Relaxed surfaces of W2La3Li3O12 (Ia-3d)

Miller indices refer to the conventional cell with roughly a = 12.6 Å. A slab's termination, or an adsorbate's site, needn't be the most stable one. Unless it was free, the lattice is the bulk crystal's, which may come from another functional.

A (110) slab (24 La, 24 Li, 96 O and 16 W atoms), relaxed in r2SCAN with the first 84 atoms held:
160
Lattice="10.9476 0 0 -3.6492 10.3215 0 0 0 33.3325" pbc="T T F"
O 5.017 0.773 12.105
O -3.193 9.549 12.105
O -0.642 5.094 12.289
O 2.467 5.227 12.289
Li 8.211 1.935 12.695
La 0.912 3.225 12.695
La 0.912 7.096 12.695
Li 4.561 8.386 12.695
O 10.067 1.392 12.809
O 2.705 8.929 12.809
O 4.832 3.875 12.993
O 7.941 6.446 12.993
O 7.941 3.809 13.108
O 4.832 6.513 13.108
O 1.606 1.052 13.627
O 0.218 9.269 13.627
W 0 0 13.812
W 5.474 0 13.812
W -1.825 5.161 13.812
W 3.649 5.161 13.812
O 7.08 1.052 13.997
O 5.692 9.269 13.997
O 2.467 3.809 14.516
O -0.642 6.513 14.516
O -0.642 3.875 14.631
O 2.467 6.446 14.631
O 4.593 1.392 14.816
O -2.769 8.929 14.816
Li 2.737 1.935 14.93
La 6.386 3.225 14.93
La 6.386 7.096 14.93
Li -0.912 8.386 14.93
O 4.832 5.094 15.335
O 7.941 5.227 15.335
O 10.491 0.773 15.52
O 2.281 9.549 15.52
La 8.211 0 16.047
Li -0.912 2.58 16.047
La 0.912 5.161 16.047
Li 2.737 7.741 16.047
O 8.179 2.407 16.574
O 4.593 7.914 16.574
O 2.281 1.488 16.759
O -0.457 8.834 16.759
La 4.561 0.645 17.164
Li 4.561 4.516 17.164
Li 8.211 5.806 17.164
La -2.737 9.676 17.164
O 5.692 2.946 17.278
O 7.08 7.375 17.278
O 0.218 3.267 17.463
O 1.606 7.055 17.463
O 2.705 4.146 17.578
O -0.881 6.176 17.578
O 6.842 0.715 18.097
O 5.93 9.606 18.097
W 1.825 2.58 18.282
W 7.298 2.58 18.282
W 0 7.741 18.282
W 5.474 7.741 18.282
O 7.755 4.446 18.466
O 5.017 5.876 18.466
O 0.944 1.015 18.986
O 0.881 9.306 18.986
O 3.431 1.894 19.1
O -1.606 8.427 19.1
O 8.905 2.214 19.285
O 3.867 8.107 19.285
Li 10.035 0.645 19.399
La -0.912 4.516 19.399
La 2.737 5.806 19.399
Li 2.737 9.676 19.399
O 1.368 3.673 19.804
O 0.457 6.648 19.804
O 6.418 2.753 19.989
O 6.354 7.568 19.989
La 2.737 0 20.516
Li 4.561 2.58 20.516
La 6.386 5.161 20.516
Li -2.737 7.741 20.516
O 4.106 4.388 21.043
O 8.666 5.933 21.043
O 9.765 0.066 21.228
O 3.007 10.255 21.228
O 6.903 3.766 7.761
O 5.869 6.556 7.761
O 3.197 2.223 8.207
O -1.372 8.099 8.207
La 4.639 4.436 8.313
La 8.133 5.886 8.313
Li 4.374 0.763 8.373
Li -2.549 9.558 8.373
O 8.92 1.906 8.496
O 3.852 8.415 8.496
O 6.189 1.202 8.685
O 6.583 9.12 8.685
W 7.393 2.547 9.152
W 5.379 7.775 9.152
O 2.324 4.378 9.262
O -0.499 5.943 9.262
O 1.416 0.741 9.558
W 2.013 2.6 9.569
W -0.188 7.721 9.569
O 0.408 9.581 9.558
O 8.176 4.174 9.981
O 4.596 6.148 9.981
O 5.611 3.422 10.079
O 7.161 6.9 10.079
La 9.984 0.586 10.339
O 0.287 2.941 10.285
O 1.538 7.381 10.285
La 2.788 9.735 10.339
Li -0.931 4.464 10.421
Li 2.755 5.857 10.421
O 7.753 1.501 10.799
O 5.019 8.82 10.799
O 2.851 2.41 11.157
O -1.027 7.911 11.157
La 6.386 5.161 11.515
Li 4.763 2.58 11.572
Li 8.009 7.741 11.572
La 2.737 0 11.698
La 8.243 1.983 21.59
Li 0.883 3.254 21.61
Li 0.942 7.067 21.61
La 4.53 8.338 21.59
O -1.004 3.716 21.665
O 2.828 6.605 21.665
O 4.339 1.306 21.908
O -2.515 9.015 21.908
O 1.163 1.359 22.106
O 0.662 8.963 22.106
O 7.462 4.111 22.558
O 5.31 6.211 22.558
W 5.412 0.034 22.734
W -3.588 10.288 22.734
O 2.064 4.131 22.837
W 3.696 5.149 22.793
W 9.076 5.173 22.793
O -0.24 6.19 22.837
O 6.722 1.356 23.547
O 6.05 8.966 23.547
O 9.692 1.241 23.636
O 3.08 9.08 23.636
Li 6.235 3.24 23.666
Li 6.537 7.082 23.666
O 4.491 3.778 23.77
O 8.281 6.544 23.77
La 2.719 2.025 23.996
La -0.894 8.296 23.996
O 4.359 0.121 24.278
O -1.292 4.223 24.297
O 3.117 6.098 24.297
O -2.534 10.2 24.278
Li -0.454 2.598 24.605
Li 2.279 7.724 24.605
La 8.211 0 24.723
La 0.912 5.161 24.754
O 1.246 2.927 25.307
O 0.578 7.395 25.307

A (110) slab (24 La, 24 Li, 96 O and 16 W atoms), relaxed in r2SCAN with the first 88 atoms held:
160
Lattice="10.9476 0 0 -3.6492 10.3215 0 0 0 33.5173" pbc="T T F"
O 7.517 4.108 12.105
O 5.255 6.213 12.105
W 0 0 12.289
W 5.474 0 12.289
W -1.825 5.161 12.289
W 3.649 5.161 12.289
O 2.043 4.108 12.474
O -0.218 6.213 12.474
O 6.656 1.352 12.993
O 6.116 8.969 12.993
O 9.765 1.286 13.108
O 3.007 9.036 13.108
O 4.53 3.768 13.293
O 8.242 6.553 13.293
La 2.737 1.935 13.407
Li 6.386 3.225 13.407
Li 6.386 7.096 13.407
La -0.912 8.386 13.407
O 4.291 0.066 13.812
O -2.467 10.255 13.812
O -1.368 4.388 13.997
O 3.193 5.933 13.997
La 8.211 0 14.524
Li -0.912 2.58 14.524
La 0.912 5.161 14.524
Li 2.737 7.741 14.524
O 0.944 2.753 15.051
O 0.881 7.568 15.051
O 6.842 3.673 15.236
O 5.93 6.648 15.236
Li 4.561 0.645 15.641
La 4.561 4.516 15.641
La 8.211 5.806 15.641
Li -2.737 9.676 15.641
O 3.431 2.214 15.755
O -1.606 8.107 15.755
O 8.905 1.894 15.94
O 3.867 8.427 15.94
O 6.418 1.015 16.055
O 6.354 9.306 16.055
O 2.281 4.446 16.574
O -0.457 5.876 16.574
W 1.825 2.58 16.759
W 7.298 2.58 16.759
W 0 7.741 16.759
W 5.474 7.741 16.759
O 1.368 0.715 16.943
O 0.457 9.606 16.943
O 8.179 4.146 17.463
O 4.593 6.176 17.463
O 5.692 3.267 17.578
O 7.08 7.055 17.578
O 0.218 2.946 17.762
O 1.606 7.375 17.762
La 10.035 0.645 17.876
Li -0.912 4.516 17.876
Li 2.737 5.806 17.876
La 2.737 9.676 17.876
O 7.755 1.488 18.282
O 5.017 8.834 18.282
O 2.705 2.407 18.466
O -0.881 7.914 18.466
La 2.737 0 18.993
Li 4.561 2.58 18.993
La 6.386 5.161 18.993
Li -2.737 7.741 18.993
O 5.017 0.773 19.52
O -3.193 9.549 19.52
O -0.642 5.094 19.705
O 2.467 5.227 19.705
Li 8.211 1.935 20.111
La 0.912 3.225 20.111
La 0.912 7.096 20.111
Li 4.561 8.386 20.111
O 10.067 1.392 20.224
O 2.705 8.929 20.224
O 4.832 3.875 20.409
O 7.941 6.446 20.409
O 7.941 3.809 20.524
O 4.832 6.513 20.524
O 1.606 1.052 21.043
O 0.218 9.269 21.043
W 0 0 21.228
W 5.474 0 21.228
W -1.825 5.161 21.228
W 3.649 5.161 21.228
O 7.08 1.052 21.413
O 5.692 9.269 21.413
O 5.808 8.279 6.519
O 1.199 3.855 7.405
W 1.896 2.233 7.795
O 5.155 5.719 7.853
W 5.342 7.495 7.978
O 1.155 0.668 8.261
O 3.523 2.319 8.446
O 3.734 7.988 8.682
O 0.445 8.695 8.736
La -0.941 4.464 8.88
O 9.571 2.4 9.017
La 2.754 5.315 8.961
Li 10.42 0.798 9.111
Li 2.233 9.153 9.143
O 6.51 7.667 9.342
O -0.578 7.858 9.403
O 6.62 2.992 9.716
O 0.885 5.168 9.871
Li 4.802 2.515 10.008
La -0.829 10.127 10.024
Li -2.522 7.676 10.094
La 6.401 5.048 10.241
O 8.652 5.888 10.523
O 4.08 4.273 10.605
O 2.948 10.148 10.695
O 6.127 10.28 10.738
Li 0.677 6.915 10.891
La 8.241 1.972 10.954
Li 0.85 3.385 11.185
O 2.861 6.519 11.194
O -0.966 3.787 11.348
La 4.51 8.413 11.271
O 4.285 1.228 11.397
O -2.437 9.024 11.456
O 1.133 1.357 11.56
O 0.699 8.917 11.65
O 2.524 3.756 21.867
O -0.692 6.518 21.957
O -0.612 3.863 22.061
O 2.46 6.389 22.121
La 6.335 3.253 22.246
O -2.79 8.947 22.17
O 4.686 1.359 22.323
Li -0.975 8.546 22.332
Li 2.502 1.754 22.626
La 6.417 7.133 22.564
O 4.772 4.988 22.823
O 7.952 5.119 22.779
O 2.256 9.434 22.912
O 10.476 0.727 22.994
La 4.577 10.208 23.276
Li -0.697 2.515 23.423
La 0.995 4.966 23.494
Li 2.978 7.676 23.51
O 2.71 0.007 23.647
O 4.795 8.153 23.801
O 1.247 2.697 24.115
O 8.334 2.506 24.175
Li 4.057 3.992 24.374
Li 8.596 5.958 24.406
O 7.747 7.56 24.501
La 4.579 0.154 24.556
La -2.766 9.624 24.638
O 5.558 2.828 24.835
O 2.27 3.534 24.782
O 1.698 7.48 25.072
O -0.67 5.828 25.256
W 7.167 2.334 25.539
O 6.979 0.558 25.664
W 0.071 7.394 25.722
O -0.626 9.016 26.113
O 7.633 3.118 26.998

A (100) slab (24 La, 24 Li, 96 O and 16 W atoms), relaxed in r2SCAN with the first 64 atoms held:
160
Lattice="12.6412 0 0 0 12.6412 0 0 0 28.2812" pbc="T T F"
O 10.855 0.367 12.138
O 1.787 5.953 12.138
O 8.107 6.688 12.138
O 4.534 12.274 12.138
O 0.628 1.787 12.4
O 12.013 4.534 12.4
O 5.692 8.107 12.4
O 6.949 10.855 12.4
W 0 0 12.767
W 6.321 0 12.767
La 3.16 1.58 12.767
Li 9.481 1.58 12.767
Li 3.16 4.74 12.767
La 9.481 4.74 12.767
W 0 6.321 12.767
W 6.321 6.321 12.767
La 3.16 7.901 12.767
Li 9.481 7.901 12.767
Li 3.16 11.061 12.767
La 9.481 11.061 12.767
O 5.692 1.787 13.134
O 6.949 4.534 13.134
O 0.628 8.107 13.134
O 12.013 10.855 13.134
O 8.107 0.367 13.395
O 4.534 5.953 13.395
O 10.855 6.688 13.395
O 1.787 12.274 13.395
O 10.109 2.793 14.141
O 2.532 3.527 14.141
O 8.852 9.114 14.141
O 3.789 9.848 14.141
La 0 3.16 14.347
Li 6.321 3.16 14.347
Li 0 9.481 14.347
La 6.321 9.481 14.347
O 12.274 0.628 14.553
O 0.367 5.692 14.553
O 6.688 6.949 14.553
O 5.953 12.013 14.553
O 3.527 1.374 15.299
O 9.114 4.947 15.299
O 2.793 7.694 15.299
O 9.848 11.267 15.299
O 7.694 2.532 15.56
O 4.947 3.789 15.56
O 11.267 8.852 15.56
O 1.374 10.109 15.56
La 1.58 0 15.927
Li 4.74 0 15.927
La 7.901 0 15.927
Li 11.061 0 15.927
W 3.16 3.16 15.927
W 9.481 3.16 15.927
Li 1.58 6.321 15.927
La 4.74 6.321 15.927
Li 7.901 6.321 15.927
La 11.061 6.321 15.927
W 3.16 9.481 15.927
W 9.481 9.481 15.927
O 1.374 2.532 16.294
O 11.267 3.789 16.294
O 4.947 8.852 16.294
O 7.694 10.109 16.294
O 2.637 2.624 7.748
O 3.684 8.945 7.748
La 0.295 3.086 7.942
La 6.026 9.406 7.942
O 0.077 0.842 8.34
Li 6.836 2.251 8.329
O 12.562 5.321 8.33
O 6.243 7.163 8.34
Li 12.126 8.572 8.329
O 6.4 11.642 8.33
O 8.865 1.462 8.948
O 10.097 7.782 8.948
O 7.731 3.82 9.023
O 11.231 10.141 9.023
O 3.685 4.77 9.139
O 2.636 11.09 9.139
O 5.083 2.305 9.154
O 1.238 8.626 9.154
W 3.279 2.983 9.391
W 3.042 9.303 9.391
Li 1.533 0.04 9.466
Li 11.196 6.044 9.512
Li 4.788 6.361 9.466
Li 7.765 12.365 9.512
La 11.111 0.125 9.557
O 11.086 2.702 9.625
La 7.851 6.446 9.557
O 7.876 9.023 9.625
La 1.621 6.036 9.683
La 4.7 12.357 9.683
W 9.272 3.077 9.788
W 9.69 9.398 9.788
O 1.461 3.543 9.915
O 4.86 9.863 9.915
O 2.885 1.26 10.215
O 9.75 4.886 10.211
O 3.436 7.581 10.215
O 9.212 11.206 10.211
O 6.71 0.568 10.993
O 5.982 5.707 10.97
O 12.252 6.889 10.993
O 0.339 12.027 10.97
Li 0.059 3.166 11.143
Li 6.261 9.486 11.143
La 6.099 3.221 11.207
La 0.221 9.542 11.207
O 3.868 3.386 11.423
O 2.452 9.707 11.423
O 8.752 2.721 11.467
O 10.21 9.042 11.467
O 9.875 1.398 16.547
O 2.73 4.928 16.547
O 9.086 7.718 16.547
O 3.591 11.248 16.547
O 5.872 0.76 17.169
O 0.448 7.081 17.169
O 6.674 5.671 17.278
O 12.288 11.991 17.278
La 6.406 3.211 17.551
La 12.556 9.531 17.551
O 8.797 3.587 17.67
O 10.164 9.908 17.67
O 3.809 2.886 17.771
Li 0.016 3.179 17.803
O 2.511 9.206 17.771
Li 6.304 9.499 17.803
O 1.977 0.205 18.238
O 4.344 6.526 18.238
O 10.997 5.941 18.456
O 7.965 12.261 18.456
W 6.209 0.132 18.834
Li 3.238 1.453 18.754
O 0.678 4.673 18.786
W 0.112 6.452 18.834
Li 3.083 7.773 18.754
O 5.643 10.993 18.786
W 6.34 6.267 18.999
W 12.622 12.587 18.999
La 3.057 4.823 19.053
La 3.264 11.143 19.053
O 12.624 1.718 19.18
Li 9.556 4.797 19.176
O 6.337 8.038 19.18
Li 9.406 11.118 19.176
La 9.562 1.818 19.401
La 9.399 8.139 19.401
O 6.908 1.76 19.454
O 12.054 8.081 19.454
O 8.008 5.984 19.595
O 10.954 12.305 19.595
O 4.538 0.456 19.66
O 1.782 6.776 19.66
O 5.467 4.898 19.841
O 0.854 11.219 19.841
O 10.064 3.461 20.297
O 8.898 9.782 20.297

A (211) slab (24 La, 24 Li, 96 O and 16 W atoms), relaxed in r2SCAN with the first 60 atoms held:
160
Lattice="10.9476 0 0 0 17.8773 0 0 0 25.9615" pbc="T T F"
La 4.561 2.235 11.629
O 8.481 2.946 11.562
W 1.825 4.469 11.629
W 7.298 4.469 11.629
O 3.007 5.992 11.562
La 10.035 6.704 11.629
La 4.561 11.173 11.629
W 1.825 13.408 11.629
W 7.298 13.408 11.629
La 10.035 15.643 11.629
O 0.642 2.946 11.695
O 6.116 5.992 11.695
Li 0.912 1.117 12.274
Li 6.386 7.821 12.274
O 3.193 9.123 12.344
La 0.912 10.056 12.274
La 6.386 16.76 12.274
O 8.666 17.693 12.344
O 6.842 11.7 12.401
O 1.368 15.116 12.401
O 2.769 0.704 12.644
O 8.242 8.235 12.644
O 3.431 13.223 12.681
O 8.905 13.593 12.681
O 6.116 3.65 12.914
O 0.642 5.288 12.914
O 3.007 3.765 12.981
O 8.481 5.173 12.981
O 0.944 12.404 13.021
O 6.418 14.412 13.021
O 9.58 10.462 13.116
O 4.106 16.354 13.116
O 5.255 0.819 13.523
O 10.729 8.12 13.523
La 10.035 3.352 13.564
La 4.561 5.587 13.564
Li 10.035 12.291 13.564
Li 4.561 14.525 13.564
O 10.729 1.004 13.843
O 5.255 7.935 13.843
O 4.53 10.646 14.036
O 10.004 16.17 14.036
W 3.649 0 14.209
W 9.123 0 14.209
Li 6.386 2.235 14.209
Li 0.912 6.704 14.209
W 3.649 8.939 14.209
W 9.123 8.939 14.209
Li 6.386 11.173 14.209
Li 0.912 15.643 14.209
O 8.242 1.708 14.382
O 2.769 7.231 14.382
O 2.043 9.942 14.575
O 7.517 16.874 14.575
Li 2.737 3.352 14.854
Li 8.211 5.587 14.854
O 7.517 9.758 14.895
La 2.737 12.291 14.854
La 8.211 14.525 14.854
O 2.043 17.058 14.895
O 0.41 16.913 7.675
O 8.558 13.901 7.818
O 5.852 1.494 8.048
O 8.489 3.874 8.048
O 0.428 7.424 8.029
O 3.073 5.204 8.082
La 10.563 14.65 8.118
O 6.243 16.647 8.199
O 0.919 10.113 8.25
Li 6.921 3.027 8.387
O 6.321 7.605 8.447
La 6.95 12.392 8.406
Li 1.458 5.897 8.453
O 0.811 1.592 8.726
Li 8.088 6.72 8.895
O 7.098 10.209 8.869
O 4.518 10.563 8.851
Li 7.799 15.725 8.923
W 10.804 0.107 9.042
Li 2.606 2.259 8.969
Li 2.546 10.799 8.987
W 5.524 0.127 9.101
W 0.129 8.764 9.122
O 9.233 0.951 9.225
W 5.482 8.998 9.226
La 9.908 3.49 9.387
La 4.514 5.549 9.392
O 9.659 16.184 9.383
O 3.748 0.613 9.519
O 3.974 8.051 9.556
O 9.326 8.195 9.596
Li 4.696 14.574 10.092
O 6.18 3.728 10.255
O 0.69 5.216 10.259
Li 10.219 12.179 10.251
O 8.341 12.421 10.293
O 2.858 14.343 10.347
O 2.984 3.518 10.402
O 8.438 5.44 10.4
O 10.473 10.371 10.438
O 5.794 13.085 10.387
O 0.262 13.71 10.417
O 4.982 16.381 10.451
O 6.442 0.71 10.59
O 1.045 8.196 10.598
O 0.548 17.562 10.705
O 2.281 11.678 10.823
O 7.638 15.058 10.797
Li 8.281 1.154 10.97
Li 2.851 7.763 11.043
O 5.923 9.165 10.998
La 8.275 10.055 11.01
La 2.826 16.655 11.095
O 3.197 1.582 15.264
O 8.702 7.361 15.32
O 4.215 14.258 15.334
O 9.776 12.651 15.363
O 6.32 5.489 15.501
O 1.347 14.238 15.489
O 0.856 3.417 15.551
O 6.793 12.622 15.724
O 4.557 17.238 15.735
O 9.137 4.245 15.839
O 3.644 4.689 15.807
O 10.008 9.556 15.806
O 9.573 0.173 16.082
La 0.938 0.976 16.147
O 6.033 2.969 16.093
O 0.584 5.96 16.14
La 6.403 7.946 16.125
O 4.102 8.838 16.109
Li 0.943 10.056 16.286
Li 6.41 16.823 16.282
O 1.196 11.901 16.569
W 5.322 13.685 16.634
O 9.723 14.844 16.627
O 6.654 14.972 16.643
La 8.093 1.846 16.848
W 10.65 4.292 16.8
W 5.174 4.564 16.753
La 2.724 7.008 16.835
La 8.351 11.219 16.77
O 4.563 12.006 16.842
W 0.003 13.36 16.787
La 2.611 15.625 16.954
La 10.143 7.597 17.281
Li 5.041 10.316 17.339
La 4.454 1.196 17.351
O 6.576 0.488 17.51
O 1.168 8.407 17.476
O 2.383 0.049 17.643
O 10.464 2.672 17.639
O 5 6.232 17.58
O 6.888 9.535 17.575
O 9.938 12.417 18.002
O 4.454 14.443 18.016
O 0.859 14.511 18.064
O 4.749 3.576 18.207
O 10.269 5.345 18.235
Li 10.213 15.462 18.216
